Relaxed structures: SrIrNiSb2

Films of SrIrNiSb2 with (100) faces were cut to different thicknesses. Each has the bulk's composition, and bare surfaces. Indices refer to the conventional cell of the ordered crystal (P4/nmm). The in-plane lattice was held at the bulk's, and all atoms relaxed.

SrIrNiSb2 (P4/nmm), relaxed in PBEsol:
{"group": "P4/nmm", "origin": 2, "cell": {"a": 4.548, "c": 10.25}, "sites": [["Ir", "2c", 0.25, 0.25, 0.3739], ["Ni", "2a", 0.25, 0.75, 0], ["Sb", "2b", 0.25, 0.75, 0.5], ["Sb", "2c", 0.25, 0.25, 0.1168], ["Sr", "2c", 0.25, 0.25, 0.7585]]}

The (100) surface of SrIrNiSb2 (P4/nmm), 6.8 Å film, relaxed in r2SCAN:
15
Lattice="4.5832 0 0 0 10.3149 0 0 0 17.5476" pbc="T T F"
Sb 2.292 5.1 6.24
Sb 0 1.233 6.534
Ir 0 3.869 6.553
Sr 0 7.746 6.578
Ni 2.292 0.232 6.982
Sr 2.292 2.631 8.774
Sb 0 5.139 8.774
Ir 2.292 6.311 8.774
Sb 2.292 8.908 8.774
Ni 0 10.266 8.774
Ni 2.292 0.232 10.566
Sb 0 1.233 11.013
Ir 0 3.869 10.994
Sr 0 7.746 10.97
Sb 2.292 5.1 11.308

The (100) surface of SrIrNiSb2 (P4/nmm), 6.8 Å film, relaxed in PBEsol:
15
Lattice="4.5477 0 0 0 10.25 0 0 0 17.5476" pbc="T T F"
Sb 2.274 5.075 6.254
Ir 0 3.84 6.549
Sb 0 1.231 6.55
Sr 0 7.694 6.619
Ni 2.274 0.241 7.001
Sr 2.274 2.612 8.774
Sb 0 5.09 8.774
Ir 2.274 6.271 8.774
Sb 2.274 8.85 8.774
Ni 0 10.193 8.774
Ni 2.274 0.241 10.547
Sr 0 7.694 10.929
Sb 0 1.231 10.997
Ir 0 3.84 10.998
Sb 2.274 5.075 11.294

The (100) surface of SrIrNiSb2 (P4/nmm), 9.1 Å film, relaxed in r2SCAN:
20
Lattice="4.5832 0 0 0 10.3149 0 0 0 19.8214" pbc="T T F"
Sb 2.292 5.097 6.194
Sb 0 1.187 6.431
Ir 0 3.837 6.512
Sr 0 7.805 6.662
Ni 2.292 0.195 7.022
Ni 0 10.271 8.631
Sr 2.292 2.575 8.709
Sb 0 5.097 8.744
Ir 2.292 6.358 8.661
Sb 2.292 9.016 8.968
Sb 0 1.299 10.853
Sb 2.292 5.218 11.077
Sr 0 7.74 11.112
Ni 2.292 0.044 11.19
Ir 0 3.957 11.16
Ni 0 10.12 12.8
Sr 2.292 2.51 13.16
Ir 2.292 6.478 13.309
Sb 2.292 9.128 13.39
Sb 0 5.218 13.627

The (100) surface of SrIrNiSb2 (P4/nmm), 9.1 Å film, relaxed in PBEsol:
20
Lattice="4.5477 0 0 0 10.25 0 0 0 19.8214" pbc="T T F"
Sb 2.274 5.064 6.227
Sb 0 1.18 6.437
Ir 0 3.803 6.53
Sr 0 7.769 6.714
Ni 2.274 0.189 7.035
Ni 0 10.202 8.625
Sr 2.274 2.549 8.711
Ir 2.274 6.335 8.664
Sb 0 5.061 8.758
Sb 2.274 8.973 8.995
Sb 0 1.277 10.827
Sb 2.274 5.189 11.064
Sr 0 7.701 11.111
Ni 2.274 0.048 11.196
Ir 0 3.915 11.158
Ni 0 10.061 12.787
Sr 2.274 2.481 13.108
Ir 2.274 6.447 13.292
Sb 2.274 9.07 13.384
Sb 0 5.186 13.595

The (100) surface of SrIrNiSb2 (P4/nmm), 11.4 Å film, relaxed in r2SCAN:
25
Lattice="4.5832 0 0 0 10.3149 0 0 0 22.0952" pbc="T T F"
Sb 2.292 5.066 6.152
Sb 0 1.152 6.487
Ir 0 3.798 6.475
Sr 0 7.843 6.609
Ni 2.292 0.201 7.036
Ir 2.292 6.383 8.586
Sb 0 5.11 8.665
Sr 2.292 2.584 8.796
Ni 0 10.3 8.765
Sb 2.292 9.004 8.942
Ni 2.292 0.034 11.048
Sb 0 1.291 11.048
Ir 0 3.979 11.048
Sb 2.292 5.272 11.048
Sr 0 7.736 11.048
Sb 2.292 9.004 13.153
Sr 2.292 2.584 13.299
Ni 0 10.3 13.33
Sb 0 5.11 13.43
Ir 2.292 6.383 13.509
Ni 2.292 0.201 15.059
Sr 0 7.843 15.486
Sb 0 1.152 15.608
Ir 0 3.798 15.62
Sb 2.292 5.066 15.943

The (100) surface of SrIrNiSb2 (P4/nmm), 11.4 Å film, relaxed in PBEsol:
25
Lattice="4.5477 0 0 0 10.25 0 0 0 22.0952" pbc="T T F"
Sb 2.274 5.029 6.194
Sb 0 1.141 6.511
Ir 0 3.759 6.499
Sr 0 7.813 6.673
Ni 2.274 0.196 7.062
Ir 2.274 6.355 8.599
Sb 0 5.075 8.683
Sr 2.274 2.561 8.813
Ni 0 10.232 8.785
Sb 2.274 8.953 8.973
Ni 2.274 0.05 11.048
Sb 0 1.28 11.048
Ir 0 3.938 11.048
Sb 2.274 5.243 11.048
Sr 0 7.689 11.048
Sb 2.274 8.953 13.122
Sr 2.274 2.561 13.282
Ni 0 10.232 13.31
Sb 0 5.075 13.412
Ir 2.274 6.355 13.496
Ni 2.274 0.196 15.033
Sr 0 7.813 15.422
Sb 0 1.141 15.585
Ir 0 3.759 15.596
Sb 2.274 5.029 15.901

The (100) surface of SrIrNiSb2 (P4/nmm), 13.6 Å film, relaxed in r2SCAN:
30
Lattice="4.5832 0 0 0 10.3149 0 0 0 24.369" pbc="T T F"
Sb 2.292 5.086 6.129
Sb 0 1.159 6.427
Ir 0 3.81 6.46
Sr 0 7.907 6.606
Ni 2.292 0.197 7.053
Sb 0 5.168 8.622
Ir 2.292 6.435 8.55
Sr 2.292 2.591 8.736
Ni 0 10.305 8.697
Sb 2.292 9.055 9.015
Sb 0 1.286 11.003
Ir 0 3.969 10.965
Sb 2.292 5.268 10.975
Sr 0 7.764 11.14
Ni 2.292 0.022 11.214
Sr 2.292 2.551 13.229
Ni 0 10.293 13.155
Sb 0 5.047 13.393
Ir 2.292 6.346 13.404
Sb 2.292 9.029 13.366
Sb 0 1.26 15.354
Sr 0 7.724 15.633
Ni 2.292 0.01 15.672
Sb 2.292 5.147 15.747
Ir 0 3.88 15.819
Ni 0 10.117 17.316
Sr 2.292 2.408 17.763
Ir 2.292 6.505 17.909
Sb 2.292 9.155 17.942
Sb 0 5.229 18.24

The (100) surface of SrIrNiSb2 (P4/nmm), 13.6 Å film, relaxed in PBEsol:
30
Lattice="4.5477 0 0 0 10.25 0 0 0 24.369" pbc="T T F"
Sb 2.274 5.06 6.176
Sb 0 1.159 6.456
Ir 0 3.782 6.49
Sr 0 7.885 6.677
Ni 2.274 0.196 7.087
Sb 0 5.141 8.647
Ir 2.274 6.418 8.572
Ni 0 10.246 8.715
Sr 2.274 2.573 8.755
Sb 2.274 9.017 9.063
Sb 0 1.275 10.996
Ir 0 3.932 10.972
Sb 2.274 5.241 10.981
Ni 2.274 0.034 11.243
Sr 0 7.721 11.155
Ni 0 10.216 13.126
Sr 2.274 2.529 13.214
Sb 0 5.009 13.388
Ir 2.274 6.318 13.397
Sb 2.274 8.975 13.373
Sb 0 1.233 15.306
Sr 0 7.677 15.614
Ni 2.274 0.004 15.654
Sb 2.274 5.109 15.722
Ir 0 3.832 15.797
Ni 0 10.054 17.282
Sr 2.274 2.365 17.692
Ir 2.274 6.468 17.879
Sb 2.274 9.091 17.913
Sb 0 5.19 18.192
